Relaxed point defects in GeIn2S2 (P-3m1)

Each is one defect in a periodic cell, named by the atoms that it adds and removes. Nearby atoms may have rearranged, and its site needn't be the most stable one. Unless it was free, the lattice is the bulk crystal's, which may come from another functional.

In in place of one S atom (Ge14In29S27, charge +3), relaxed in r2SCAN+rVV10:
70
Lattice="7.8279 6.7792 0 9.7849 -3.3896 0 3.914 0 -19.4273" pbc="T T T"
Ge 19.605 2.276 -19.152
Ge 13.701 -1.178 -19.125
Ge 13.656 5.666 -19.142
Ge 9.779 -1.122 -18.975
Ge 7.842 2.25 -18.976
Ge 11.73 2.246 -18.969
Ge 15.655 2.251 -18.932
In 19.45 2.158 -16.551
In 13.693 -1.003 -16.509
In 13.822 5.57 -16.533
In 9.816 -1.156 -16.358
In 7.814 2.226 -16.362
In 15.678 2.236 -16.303
In 11.744 2.282 -16.347
S 15.628 -0.062 -15.204
S 7.8 -0.04 -15.238
S 11.771 -0.022 -15.224
S 9.775 3.428 -15.229
S 13.709 3.438 -15.218
S 17.702 3.352 -15.211
In 3.92 0.026 -14.059
S 9.722 -1.115 -12.363
S 11.756 2.212 -12.375
S 7.855 2.292 -12.369
S 15.653 2.261 -12.338
S 13.696 -1.287 -12.206
S 5.711 -1.056 -12.21
S 9.917 5.745 -12.226
In 11.674 -0.032 -11.18
In 15.714 0.006 -11.173
In 7.814 0.065 -11.172
In 13.668 3.329 -11.173
In 9.837 3.358 -11.196
In 17.575 3.437 -11.175
In 3.899 -0.007 -10.694
In 7.812 0.005 -8.367
In 11.751 -0.012 -8.372
In 5.876 3.382 -8.369
In 9.807 3.398 -8.388
In 13.693 3.393 -8.367
In 17.622 3.397 -8.368
In 3.915 0.001 -7.934
S 9.788 1.13 -7.277
S 13.706 1.119 -7.256
S 7.849 4.517 -7.265
S 15.648 4.522 -7.254
S 11.657 -2.213 -7.115
S 5.954 1.18 -7.114
S 11.745 4.419 -7.121
S 3.931 -0.005 -4.181
S 7.842 0.041 -4.191
S 11.738 0.041 -4.186
S 5.836 3.404 -4.192
S 9.797 3.387 -4.181
S 13.68 3.401 -4.182
S 17.605 3.401 -4.208
In 7.818 -2.233 -3.124
In 5.879 1.148 -3.061
In 1.958 1.151 -3.13
In 7.817 4.517 -3.133
In 9.787 1.14 -3.035
In 13.69 1.151 -3.047
In 11.733 4.519 -3.041
Ge 7.793 -2.22 -0.503
Ge 2.005 1.167 -0.507
Ge 7.833 4.475 -0.514
Ge 5.877 1.14 -0.435
Ge 13.68 1.131 -0.408
Ge 9.793 1.161 -0.392
Ge 11.761 4.514 -0.396

In in place of one S atom (Ge14In29S27, charge -1), loosely relaxed in r2SCAN+rVV10:
70
Lattice="7.8279 6.7792 0 9.7849 -3.3896 0 3.914 0 -19.4273" pbc="T T T"
Ge 15.646 2.25 -19.077
Ge 9.804 -1.147 -19
Ge 7.807 2.231 -19.015
Ge 11.732 2.262 -18.998
Ge 13.702 -1.101 -18.906
Ge 19.524 2.232 -18.887
Ge 13.721 5.621 -18.874
In 15.657 2.249 -16.487
In 9.905 -1.136 -16.386
In 7.795 2.152 -16.408
In 11.704 2.32 -16.386
In 13.759 -1.001 -16.233
In 19.41 2.212 -16.208
In 13.819 5.553 -16.189
S 7.997 -0.046 -15.219
S 11.729 0.123 -15.217
S 15.819 0.106 -15.239
S 13.737 3.2 -15.228
S 9.686 3.259 -15.24
S 17.426 3.441 -15.219
In 3.898 -0.013 -15.01
S 13.695 -1.179 -12.273
S 5.818 -1.099 -12.261
S 9.774 -1.122 -12.29
S 7.823 2.27 -12.288
S 11.749 2.262 -12.292
S 15.646 2.269 -12.272
S 9.824 5.685 -12.272
In 7.821 0.012 -11.151
In 11.734 -0.003 -11.161
In 15.653 0.001 -11.15
In 9.792 3.39 -11.167
In 17.607 3.401 -11.154
In 13.688 3.393 -11.139
In 3.906 0.005 -11.005
In 7.832 0 -8.355
In 11.755 0.006 -8.361
In 5.875 3.388 -8.353
In 9.794 3.398 -8.368
In 17.624 3.391 -8.359
In 13.707 3.394 -8.343
In 3.922 0.003 -8.226
S 11.724 -2.243 -7.179
S 5.903 1.142 -7.17
S 9.793 1.135 -7.226
S 13.708 1.127 -7.204
S 7.837 4.517 -7.221
S 11.745 4.491 -7.172
S 15.668 4.521 -7.212
S 3.891 0.04 -4.182
S 7.81 -0.023 -4.19
S 11.728 -0.007 -4.185
S 5.903 3.408 -4.18
S 9.763 3.427 -4.181
S 13.711 3.405 -4.173
S 17.6 3.392 -4.182
In 9.761 1.146 -3.07
In 13.699 1.122 -3.06
In 11.74 4.543 -3.051
In 7.841 -2.266 -2.986
In 1.921 1.129 -2.999
In 5.872 1.14 -3.044
In 7.825 4.55 -2.971
Ge 9.764 1.132 -0.461
Ge 13.711 1.122 -0.451
Ge 7.865 -2.275 -0.368
Ge 1.924 1.107 -0.381
Ge 5.874 1.133 -0.428
Ge 11.744 4.55 -0.437
Ge 7.826 4.562 -0.348

In in place of one S atom (Ge14In29S27, charge -3), loosely relaxed in r2SCAN+rVV10:
70
Lattice="7.8279 6.7792 0 9.7849 -3.3896 0 3.914 0 -19.4273" pbc="T T T"
Ge 13.722 -1.117 -19.024
Ge 7.887 2.24 -19.013
Ge 15.683 2.261 -19.032
Ge 19.612 2.255 -19.016
Ge 13.742 5.617 -19.043
Ge 9.806 -1.136 -18.946
Ge 11.767 2.279 -18.942
In 13.819 -1.174 -16.405
In 7.911 2.212 -16.388
In 15.706 2.31 -16.409
In 19.572 2.266 -16.39
In 13.747 5.483 -16.431
In 10.026 -0.769 -16.294
In 11.542 1.871 -16.282
S 13.624 3.227 -15.352
S 17.646 3.545 -15.382
S 4.008 -0.094 -15.342
S 7.794 -0.053 -15.279
S 15.779 0.018 -15.325
S 9.775 3.431 -15.238
S 12.235 -0.319 -14.695
In 13.659 -1.149 -12.722
S 15.692 2.42 -12.254
S 9.661 -1.065 -12.166
S 7.929 2.203 -12.212
S 11.667 2.348 -12.152
S 9.552 5.498 -12.218
S 13.655 5.536 -12.225
In 3.744 -0.062 -11.28
In 15.644 0.059 -11.316
In 7.695 -0.016 -11.064
In 11.752 -0.012 -11.058
In 13.68 3.342 -11.062
In 17.59 3.477 -11.049
In 9.735 3.345 -10.947
In 5.838 3.422 -8.466
In 3.839 -0.027 -8.44
In 7.753 0.034 -8.276
In 11.59 0.061 -8.276
In 13.667 3.37 -8.279
In 17.592 3.426 -8.266
In 9.732 3.388 -8.176
S 13.682 1.109 -7.167
S 5.757 1.168 -7.224
S 11.731 -2.259 -7.14
S 7.748 4.549 -7.124
S 11.73 4.523 -7.111
S 15.611 4.539 -7.125
S 9.632 1.155 -6.989
S 3.917 0.036 -4.203
S 7.818 0.023 -4.189
S 11.764 0.029 -4.189
S 5.879 3.414 -4.218
S 9.787 3.406 -4.21
S 13.728 3.41 -4.192
S 17.631 3.45 -4.217
In 9.784 1.148 -3.07
In 13.726 1.15 -3.062
In 1.971 1.157 -3.054
In 5.869 1.166 -3.057
In 11.751 4.543 -3.092
In 7.834 4.564 -3.098
In 7.846 -2.23 -3.049
Ge 5.94 1.126 -0.457
Ge 9.794 1.17 -0.453
Ge 7.865 4.518 -0.483
Ge 11.81 4.538 -0.484
Ge 7.839 -2.239 -0.436
Ge 1.999 1.137 -0.431
Ge 13.739 1.137 -0.447

In in place of one S atom (Ge14In29S27, charge +2, atomic moments summing to 0.6 μB), relaxed in r2SCAN+rVV10:
70
Lattice="7.8279 6.7792 0 9.7849 -3.3896 0 3.914 0 -19.4273" pbc="T T T"
Ge 13.695 -1.209 -19.102
Ge 19.594 2.213 -19.136
Ge 13.66 5.601 -19.14
Ge 9.768 -1.152 -18.991
Ge 7.829 2.219 -19.003
Ge 11.731 2.227 -18.996
Ge 15.674 2.221 -18.98
In 13.675 -0.977 -16.479
In 10.035 5.481 -16.515
In 13.459 5.483 -16.516
In 9.731 -1.203 -16.37
In 7.792 2.17 -16.388
In 11.754 2.225 -16.365
In 15.788 2.24 -16.359
S 7.626 -0.128 -15.346
S 9.766 3.305 -15.251
S 13.762 3.314 -15.263
S 17.856 3.291 -15.309
S 11.695 -0.045 -15.236
S 15.649 -0.038 -15.233
In 3.937 0.288 -14.096
S 9.73 -1.061 -12.339
S 7.841 2.344 -12.334
S 11.754 2.266 -12.342
S 15.668 2.31 -12.313
S 5.712 -0.997 -12.227
S 9.919 5.798 -12.236
S 13.692 -1.164 -12.067
In 7.801 0.098 -11.165
In 9.831 3.424 -11.184
In 13.678 3.398 -11.171
In 17.598 3.481 -11.165
In 11.644 0.051 -11.107
In 15.733 0.081 -11.097
In 3.899 0.023 -10.706
In 7.817 0.036 -8.356
In 9.803 3.432 -8.365
In 13.701 3.425 -8.357
In 17.637 3.426 -8.354
In 11.732 0.029 -8.307
In 5.899 3.42 -8.301
In 3.915 0.02 -7.947
S 9.766 1.175 -7.225
S 13.709 1.16 -7.221
S 7.868 4.565 -7.207
S 15.66 4.55 -7.241
S 11.67 -2.193 -7.089
S 5.948 1.191 -7.095
S 11.753 4.445 -7.104
S 3.92 -0.018 -4.197
S 7.835 0.01 -4.189
S 11.727 0.011 -4.204
S 5.835 3.37 -4.236
S 9.805 3.361 -4.213
S 13.698 3.383 -4.209
S 17.599 3.385 -4.212
In 7.816 4.482 -3.166
In 7.817 -2.26 -3.097
In 1.95 1.127 -3.116
In 5.871 1.128 -3.068
In 13.692 1.123 -3.083
In 11.742 4.496 -3.07
In 9.785 1.123 -3.045
Ge 7.827 4.455 -0.56
Ge 7.791 -2.274 -0.478
Ge 1.99 1.11 -0.495
Ge 13.687 1.093 -0.457
Ge 5.875 1.112 -0.447
Ge 9.794 1.125 -0.407
Ge 11.76 4.487 -0.437

In in place of one S atom (Ge14In29S27, charge -2, atomic moments summing to 0.6 μB), loosely relaxed in r2SCAN+rVV10:
70
Lattice="7.8279 6.7792 0 9.7849 -3.3896 0 3.914 0 -19.4273" pbc="T T T"
Ge 13.751 -1.146 -19.083
Ge 9.833 -1.148 -18.979
Ge 7.882 2.233 -19.012
Ge 11.787 2.241 -18.98
Ge 19.607 2.231 -19.014
Ge 15.7 2.25 -19.029
Ge 13.759 5.619 -19.032
In 13.792 -1.179 -16.487
In 7.916 2.217 -16.389
In 15.739 2.247 -16.41
In 9.83 5.582 -16.392
In 13.778 5.564 -16.416
In 9.881 -1.108 -16.344
In 11.771 2.168 -16.335
S 3.987 -0.053 -15.338
S 7.87 -0.043 -15.254
S 15.724 -0.034 -15.313
S 13.763 3.328 -15.268
S 17.679 3.375 -15.274
S 9.829 3.349 -15.215
S 11.927 -0.112 -15.142
In 13.725 -1.167 -13.053
S 5.744 -1.112 -12.174
S 15.613 2.471 -12.208
S 9.56 5.525 -12.204
S 9.749 -1.029 -12.13
S 7.729 2.286 -12.147
S 11.642 2.281 -12.115
In 3.633 0.132 -11.194
In 15.382 0.142 -11.185
In 7.712 0.018 -11.071
In 11.93 -0.084 -11.011
In 9.668 3.344 -10.977
In 13.592 3.444 -11.047
In 17.564 3.481 -11.038
In 3.829 -0.041 -8.367
In 5.837 3.448 -8.365
In 7.761 0.024 -8.285
In 13.644 3.382 -8.257
In 11.654 0.031 -8.224
In 9.733 3.392 -8.198
In 17.591 3.422 -8.248
S 5.779 1.161 -7.2
S 11.712 -2.265 -7.077
S 13.675 1.138 -7.089
S 11.707 4.499 -7.063
S 15.606 4.539 -7.117
S 7.78 4.556 -7.083
S 9.663 1.141 -7.029
S 3.958 0.022 -4.215
S 7.84 0.006 -4.201
S 11.764 0.013 -4.199
S 5.901 3.392 -4.191
S 9.803 3.403 -4.203
S 13.736 3.393 -4.199
S 17.634 3.404 -4.191
In 7.849 -2.249 -3.071
In 1.995 1.133 -3.097
In 5.9 1.137 -3.063
In 9.799 1.14 -3.094
In 13.727 1.133 -3.084
In 7.853 4.528 -3.074
In 11.773 4.534 -3.103
Ge 7.861 -2.27 -0.454
Ge 2.027 1.116 -0.477
Ge 9.827 1.148 -0.475
Ge 13.743 1.12 -0.467
Ge 7.878 4.511 -0.455
Ge 11.813 4.523 -0.482
Ge 5.933 1.121 -0.448

Ge in place of one In atom (Ge15In27S28, charge -1), loosely relaxed in r2SCAN+rVV10:
70
Lattice="7.8279 6.7792 0 9.7849 -3.3896 0 3.914 0 -19.4273" pbc="T T T"
Ge 9.799 -1.101 -18.997
Ge 7.821 2.283 -19.021
Ge 11.754 2.296 -19.024
Ge 15.649 2.285 -19.046
Ge 19.586 2.314 -18.977
Ge 13.704 5.695 -18.988
Ge 13.717 -1.025 -18.805
In 9.783 -1.138 -16.374
In 7.772 2.193 -16.408
In 15.653 2.166 -16.434
In 11.72 2.264 -16.402
In 13.681 5.564 -16.365
In 9.826 5.608 -16.347
Ge 13.584 -1.305 -16.111
S 15.589 -0.083 -15.296
S 9.707 3.331 -15.274
S 13.734 3.282 -15.273
S 17.607 3.352 -15.286
S 7.803 -0.057 -15.248
S 11.668 0.076 -15.224
S 11.783 6.363 -15.015
S 9.758 -1.16 -12.261
S 13.667 -1.16 -12.279
S 7.802 2.225 -12.265
S 11.714 2.241 -12.265
S 15.631 2.229 -12.278
S 9.737 5.615 -12.255
S 5.873 -1.162 -12.241
In 3.886 -0.039 -11.147
In 7.817 -0.027 -11.096
In 11.716 -0.025 -11.132
In 15.626 -0.033 -11.137
In 13.68 3.35 -11.121
In 9.754 3.354 -11.118
In 17.574 3.358 -11.116
In 3.909 -0.022 -8.349
In 7.829 -0.025 -8.304
In 11.737 -0.025 -8.332
In 5.858 3.366 -8.339
In 9.776 3.363 -8.322
In 13.697 3.37 -8.328
In 17.595 3.368 -8.322
S 11.738 -2.29 -7.192
S 5.859 1.106 -7.188
S 9.788 1.104 -7.167
S 13.693 1.105 -7.186
S 7.813 4.49 -7.186
S 11.737 4.5 -7.192
S 15.645 4.492 -7.163
S 7.825 0.037 -4.204
S 11.761 0.047 -4.189
S 3.915 0.053 -4.2
S 5.882 3.434 -4.2
S 13.714 3.449 -4.169
S 17.601 3.449 -4.197
S 9.789 3.484 -4.244
In 5.876 1.169 -3.058
In 9.785 1.211 -3.099
In 7.835 4.576 -3.059
In 11.741 4.573 -3.057
In 7.846 -2.201 -2.999
In 11.733 -2.219 -3.032
In 13.715 1.175 -3.047
Ge 9.788 1.158 -0.484
Ge 7.9 -2.166 -0.377
Ge 1.908 1.21 -0.408
Ge 5.88 1.176 -0.439
Ge 13.729 1.186 -0.43
Ge 7.84 4.579 -0.437
Ge 11.753 4.58 -0.436

Ge in place of one In atom (Ge15In27S28, charge -3), loosely relaxed in r2SCAN+rVV10:
70
Lattice="7.8279 6.7792 0 9.7849 -3.3896 0 3.914 0 -19.4273" pbc="T T T"
Ge 9.797 -1.171 -18.984
Ge 7.812 2.244 -18.985
Ge 11.739 2.238 -18.985
Ge 15.654 2.228 -18.98
Ge 19.552 2.264 -18.995
Ge 13.697 5.635 -19.009
Ge 13.67 -1.17 -18.841
In 10.045 -1.236 -16.35
In 7.798 2.284 -16.352
In 11.667 2.347 -16.359
In 19.604 2.616 -16.364
In 13.798 5.63 -16.385
In 15.651 2.089 -16.35
Ge 13.144 -1.456 -16.237
S 7.945 -0.034 -15.355
S 9.726 3.57 -15.365
S 15.565 -0.148 -15.3
S 13.736 3.34 -15.314
S 17.47 3.339 -15.12
S 4.119 -0.266 -15.037
S 11.574 0.291 -15.028
S 9.807 -1.079 -12.282
S 13.726 -1.111 -12.282
S 7.845 2.292 -12.308
S 9.807 5.661 -12.263
S 5.926 -1.113 -12.249
S 11.774 2.327 -12.247
S 15.673 2.302 -12.25
In 3.947 0.017 -11.159
In 11.78 0.04 -11.156
In 15.689 0.031 -11.15
In 7.869 0.047 -11.126
In 9.79 3.408 -11.13
In 13.738 3.423 -11.087
In 17.653 3.445 -11.122
In 3.923 -0.017 -8.367
In 11.727 -0.041 -8.367
In 5.863 3.376 -8.356
In 7.822 -0.016 -8.335
In 17.571 3.346 -8.328
In 9.773 3.367 -8.333
In 13.691 3.368 -8.31
S 11.746 -2.303 -7.213
S 5.863 1.121 -7.193
S 9.796 1.105 -7.195
S 13.689 1.093 -7.195
S 7.82 4.468 -7.165
S 11.732 4.514 -7.193
S 15.642 4.52 -7.16
S 13.641 3.374 -4.263
S 3.913 -0.021 -4.186
S 7.808 0.003 -4.195
S 11.684 -0.017 -4.212
S 5.835 3.396 -4.178
S 9.748 3.383 -4.232
S 17.585 3.387 -4.203
In 7.768 -2.281 -3.067
In 13.639 1.135 -3.059
In 1.937 1.115 -3.033
In 5.857 1.123 -3.025
In 9.759 1.134 -3.015
In 7.811 4.521 -3.041
In 11.711 4.486 -3.044
Ge 7.854 -2.249 -0.474
Ge 5.862 1.118 -0.414
Ge 9.787 1.078 -0.394
Ge 13.704 1.129 -0.446
Ge 1.92 1.152 -0.414
Ge 7.815 4.515 -0.426
Ge 11.75 4.503 -0.425

Ge in place of one S atom (Ge15In28S27, charge +2), relaxed in r2SCAN+rVV10:
70
Lattice="7.8279 6.7792 0 9.7849 -3.3896 0 3.914 0 -19.4273" pbc="T T T"
Ge 9.807 -1.094 -19.078
Ge 19.593 2.286 -19.061
Ge 13.733 -1.103 -19.049
Ge 7.851 2.289 -18.973
Ge 11.765 2.279 -18.969
Ge 15.704 2.307 -18.987
Ge 13.714 5.682 -18.986
In 9.77 -1.051 -16.488
In 13.741 -1.11 -16.454
In 9.838 5.619 -16.465
In 15.627 2.239 -16.35
In 13.777 5.647 -16.359
In 7.843 2.287 -16.347
In 11.748 2.331 -16.333
S 3.923 0.021 -15.263
S 11.754 -0.028 -15.25
S 17.713 3.466 -15.255
S 7.882 0.017 -15.204
S 15.642 -0.006 -15.2
S 9.792 3.438 -15.185
S 13.729 3.405 -15.177
Ge 11.59 -2.306 -13.591
S 5.81 -1.077 -12.283
S 7.711 2.251 -12.28
S 11.76 2.119 -12.239
S 15.648 2.214 -12.23
S 9.787 5.716 -12.15
S 9.93 -1.227 -12.047
In 9.768 3.255 -11.151
In 12.155 -0.163 -11.082
In 7.756 0.002 -11.115
In 15.544 -0.041 -11.058
In 3.954 0.278 -11.111
In 13.654 3.408 -11.141
In 17.532 3.248 -10.876
In 9.789 3.38 -8.35
In 3.929 0.03 -8.285
In 7.861 -0.041 -8.309
In 11.82 -0.03 -8.286
In 13.72 3.382 -8.34
In 5.856 3.356 -8.217
In 17.618 3.358 -8.11
S 9.827 1.107 -7.243
S 11.738 4.514 -7.241
S 11.774 -2.269 -7.095
S 5.92 1.085 -7.144
S 13.726 1.156 -7.12
S 7.855 4.434 -7.124
S 15.626 4.518 -7.119
S 3.95 0.043 -4.183
S 11.753 0.042 -4.175
S 7.865 0.058 -4.175
S 5.887 3.443 -4.18
S 9.809 3.424 -4.208
S 13.705 3.435 -4.19
S 17.641 3.416 -4.177
In 7.846 -2.221 -3.088
In 1.989 1.163 -3.063
In 5.9 1.181 -3.062
In 13.708 1.175 -3.064
In 7.862 4.541 -3.058
In 11.749 4.557 -3.069
In 9.814 1.186 -3.04
Ge 7.865 -2.212 -0.471
Ge 2.005 1.168 -0.441
Ge 5.9 1.199 -0.44
Ge 9.826 1.194 -0.409
Ge 13.72 1.161 -0.442
Ge 7.87 4.548 -0.431
Ge 11.752 4.569 -0.445

Ge in place of one S atom (Ge15In28S27, charge +4), relaxed in r2SCAN+rVV10:
70
Lattice="7.8279 6.7792 0 9.7849 -3.3896 0 3.914 0 -19.4273" pbc="T T T"
Ge 13.697 -1.181 -19.198
Ge 19.611 2.281 -19.198
Ge 13.65 5.662 -19.205
Ge 9.769 -1.118 -18.996
Ge 7.841 2.246 -18.983
Ge 11.718 2.238 -18.98
Ge 15.646 2.258 -18.938
In 13.678 -0.965 -16.582
In 19.465 2.168 -16.583
In 13.847 5.542 -16.599
In 9.813 -1.157 -16.376
In 7.795 2.216 -16.367
In 11.724 2.289 -16.358
In 15.665 2.24 -16.301
S 7.777 -0.06 -15.258
S 15.593 -0.077 -15.227
S 11.773 -0.03 -15.248
S 17.709 3.347 -15.243
S 9.757 3.441 -15.248
S 13.686 3.455 -15.229
Ge 3.887 0.013 -13.566
S 9.676 -1.098 -12.379
S 11.754 2.191 -12.387
S 7.869 2.32 -12.386
S 15.642 2.274 -12.339
S 13.688 -1.353 -12.123
S 5.622 -1.013 -12.114
S 9.962 5.804 -12.125
In 11.623 -0.042 -11.173
In 15.745 0.024 -11.163
In 7.806 0.115 -11.16
In 9.86 3.342 -11.183
In 13.642 3.293 -11.151
In 17.522 3.488 -11.146
In 3.884 0.011 -10.422
In 11.749 -0.002 -8.36
In 5.868 3.391 -8.353
In 9.8 3.421 -8.37
In 7.798 0.024 -8.348
In 13.678 3.411 -8.343
In 17.618 3.414 -8.336
In 3.909 0.02 -7.621
S 9.785 1.145 -7.283
S 13.702 1.128 -7.253
S 7.841 4.533 -7.258
S 15.633 4.541 -7.248
S 11.732 4.38 -7.054
S 11.601 -2.165 -7.045
S 5.996 1.227 -7.044
S 3.928 -0.007 -4.224
S 7.842 0.042 -4.21
S 11.74 0.053 -4.191
S 5.819 3.408 -4.213
S 9.783 3.388 -4.213
S 13.68 3.392 -4.201
S 17.605 3.398 -4.226
In 7.815 -2.235 -3.155
In 11.741 -2.234 -3.162
In 7.807 4.512 -3.159
In 9.781 1.148 -3.054
In 5.878 1.151 -3.086
In 11.726 4.508 -3.077
In 13.691 1.154 -3.044
Ge 7.777 -2.217 -0.533
Ge 5.868 1.139 -0.461
Ge 2.013 1.167 -0.536
Ge 7.827 4.457 -0.54
Ge 13.67 1.129 -0.4
Ge 9.786 1.171 -0.41
Ge 11.763 4.511 -0.43

Ge in place of one S atom (Ge15In28S27, charge -2), relaxed in r2SCAN+rVV10:
70
Lattice="7.8279 6.7792 0 9.7849 -3.3896 0 3.914 0 -19.4273" pbc="T T T"
Ge 15.64 2.26 -19.063
Ge 9.79 -1.137 -19.019
Ge 7.796 2.252 -19.022
Ge 11.727 2.283 -19.022
Ge 13.687 -1.105 -18.923
Ge 19.534 2.253 -18.911
Ge 13.706 5.642 -18.914
In 15.651 2.254 -16.458
In 9.818 -1.123 -16.398
In 7.808 2.228 -16.403
In 11.723 2.279 -16.404
In 13.711 -1.291 -16.256
In 9.913 5.746 -16.243
In 13.558 5.721 -16.245
S 7.885 -0.02 -15.282
S 15.706 0.049 -15.293
S 11.735 0.052 -15.285
S 9.738 3.339 -15.3
S 13.714 3.315 -15.302
S 17.533 3.405 -15.299
Ge 3.915 -0.001 -14.73
S 15.64 2.265 -12.262
S 5.893 -1.149 -12.236
S 9.79 -1.124 -12.247
S 13.68 -1.079 -12.228
S 7.799 2.251 -12.24
S 11.707 2.283 -12.241
S 9.73 5.629 -12.237
In 3.897 0 -11.193
In 7.838 -0.01 -11.098
In 11.721 0.032 -11.093
In 15.646 0.022 -11.097
In 9.742 3.379 -11.086
In 13.688 3.372 -11.102
In 17.579 3.392 -11.106
In 3.918 -0.003 -8.382
In 7.844 -0.004 -8.305
In 11.737 0.003 -8.3
In 5.88 3.392 -8.305
In 9.781 3.377 -8.293
In 13.705 3.379 -8.308
In 17.608 3.389 -8.312
S 11.76 -2.278 -7.192
S 5.862 1.113 -7.194
S 13.703 1.119 -7.156
S 7.832 4.522 -7.153
S 11.747 4.533 -7.19
S 15.655 4.514 -7.157
S 9.787 1.123 -7.129
S 3.894 0.037 -4.209
S 7.804 0.008 -4.212
S 11.727 0.011 -4.206
S 5.876 3.411 -4.202
S 9.767 3.428 -4.199
S 13.694 3.411 -4.204
S 17.596 3.414 -4.204
In 5.858 1.148 -3.052
In 9.763 1.149 -3.071
In 13.691 1.142 -3.06
In 11.736 4.551 -3.058
In 7.819 -2.244 -3.025
In 1.932 1.143 -3.028
In 7.815 4.555 -3.016
Ge 9.762 1.135 -0.46
Ge 7.852 -2.26 -0.409
Ge 1.917 1.129 -0.413
Ge 5.862 1.149 -0.438
Ge 13.709 1.146 -0.45
Ge 7.818 4.581 -0.4
Ge 11.729 4.555 -0.448

Ge in place of one S atom (Ge15In28S27, charge +1, atomic moments summing to 0.6 μB), loosely relaxed in r2SCAN+rVV10:
70
Lattice="7.8279 6.7792 0 9.7849 -3.3896 0 3.914 0 -19.4273" pbc="T T T"
Ge 9.81 -1.11 -19.033
Ge 13.727 -1.116 -19.044
Ge 7.85 2.279 -18.973
Ge 11.765 2.265 -18.965
Ge 15.687 2.279 -18.986
Ge 19.592 2.272 -19.049
Ge 13.722 5.668 -18.981
In 9.803 -1.102 -16.431
In 13.743 -1.112 -16.446
In 15.655 2.245 -16.356
In 9.808 5.624 -16.45
In 13.785 5.634 -16.356
In 7.849 2.269 -16.346
In 11.759 2.3 -16.33
S 3.928 0.004 -15.285
S 17.674 3.415 -15.25
S 7.893 0.002 -15.207
S 11.779 -0.03 -15.228
S 15.652 -0.013 -15.213
S 9.797 3.422 -15.208
S 13.731 3.391 -15.195
Ge 11.753 -2.352 -13.425
S 5.805 -1.064 -12.307
S 7.619 2.266 -12.253
S 15.643 2.375 -12.258
S 11.697 2.194 -12.235
S 9.679 5.598 -12.148
S 10.039 -1.174 -12.004
In 3.857 0.27 -11.226
In 12.315 -0.057 -11.095
In 7.751 0.002 -11.129
In 15.409 0.104 -11.124
In 9.674 3.209 -11.104
In 13.609 3.459 -11.146
In 17.526 3.298 -10.868
In 3.932 0.028 -8.391
In 7.873 -0.045 -8.316
In 11.84 -0.028 -8.314
In 5.907 3.415 -8.299
In 9.778 3.376 -8.309
In 13.716 3.379 -8.342
In 17.636 3.352 -8.102
S 11.744 4.535 -7.251
S 5.911 1.112 -7.225
S 9.837 1.088 -7.226
S 11.805 -2.274 -7.117
S 13.749 1.161 -7.126
S 7.865 4.45 -7.065
S 15.633 4.518 -7.119
S 3.949 0.035 -4.179
S 7.854 0.048 -4.181
S 11.756 0.033 -4.18
S 5.889 3.427 -4.172
S 9.817 3.423 -4.192
S 13.707 3.427 -4.185
S 17.641 3.415 -4.169
In 7.844 -2.223 -3.082
In 1.991 1.16 -3.06
In 9.809 1.171 -3.051
In 13.71 1.166 -3.065
In 7.859 4.536 -3.052
In 11.759 4.555 -3.054
In 5.896 1.169 -3.048
Ge 7.858 -2.225 -0.464
Ge 2.002 1.156 -0.438
Ge 5.899 1.176 -0.426
Ge 9.815 1.175 -0.427
Ge 13.718 1.153 -0.444
Ge 7.871 4.537 -0.426
Ge 11.763 4.55 -0.431

Ge in place of one S atom (Ge15In28S27, charge +3, atomic moments summing to 0.6 μB), loosely relaxed in r2SCAN+rVV10:
70
Lattice="7.8279 6.7792 0 9.7849 -3.3896 0 3.914 0 -19.4273" pbc="T T T"
Ge 13.691 -1.17 -19.158
Ge 19.588 2.269 -19.158
Ge 13.655 5.654 -19.183
Ge 9.766 -1.12 -18.996
Ge 7.834 2.247 -18.998
Ge 11.719 2.241 -18.991
Ge 15.648 2.257 -18.96
In 13.645 5.652 -16.555
In 13.659 -1.224 -16.512
In 9.908 5.695 -16.522
In 9.752 -1.158 -16.373
In 7.82 2.271 -16.377
In 11.75 2.256 -16.365
In 15.671 2.23 -16.33
S 11.757 -0.066 -15.285
S 15.577 -0.091 -15.27
S 7.723 -0.022 -15.295
S 17.73 3.336 -15.285
S 9.8 3.475 -15.289
S 13.696 3.468 -15.276
Ge 3.888 0.008 -13.6
S 9.689 -1.1 -12.377
S 11.751 2.202 -12.385
S 7.862 2.311 -12.384
S 15.646 2.272 -12.35
S 13.687 -1.325 -12.118
S 5.656 -1.027 -12.11
S 9.941 5.787 -12.122
In 11.631 -0.027 -11.171
In 15.738 0.027 -11.166
In 7.819 0.102 -11.156
In 9.845 3.34 -11.182
In 13.653 3.3 -11.158
In 17.527 3.476 -11.154
In 3.89 0.011 -10.464
In 11.746 -0.001 -8.354
In 5.877 3.392 -8.351
In 9.802 3.413 -8.365
In 7.813 0.024 -8.339
In 13.684 3.402 -8.346
In 17.616 3.413 -8.339
In 3.912 0.017 -7.66
S 9.792 1.146 -7.254
S 13.707 1.122 -7.244
S 7.846 4.535 -7.247
S 15.633 4.537 -7.238
S 11.739 4.384 -7.059
S 11.609 -2.174 -7.05
S 5.994 1.221 -7.048
S 3.926 -0.003 -4.228
S 7.839 0.04 -4.208
S 11.736 0.053 -4.2
S 5.824 3.409 -4.213
S 9.781 3.39 -4.207
S 13.679 3.401 -4.202
S 17.599 3.403 -4.21
In 7.808 -2.231 -3.129
In 11.743 -2.23 -3.148
In 5.876 1.152 -3.081
In 7.806 4.514 -3.14
In 11.723 4.516 -3.07
In 9.781 1.146 -3.048
In 13.688 1.157 -3.048
Ge 7.783 -2.229 -0.51
Ge 5.866 1.139 -0.459
Ge 1.994 1.161 -0.526
Ge 7.816 4.475 -0.527
Ge 13.672 1.13 -0.414
Ge 9.785 1.162 -0.408
Ge 11.757 4.516 -0.429
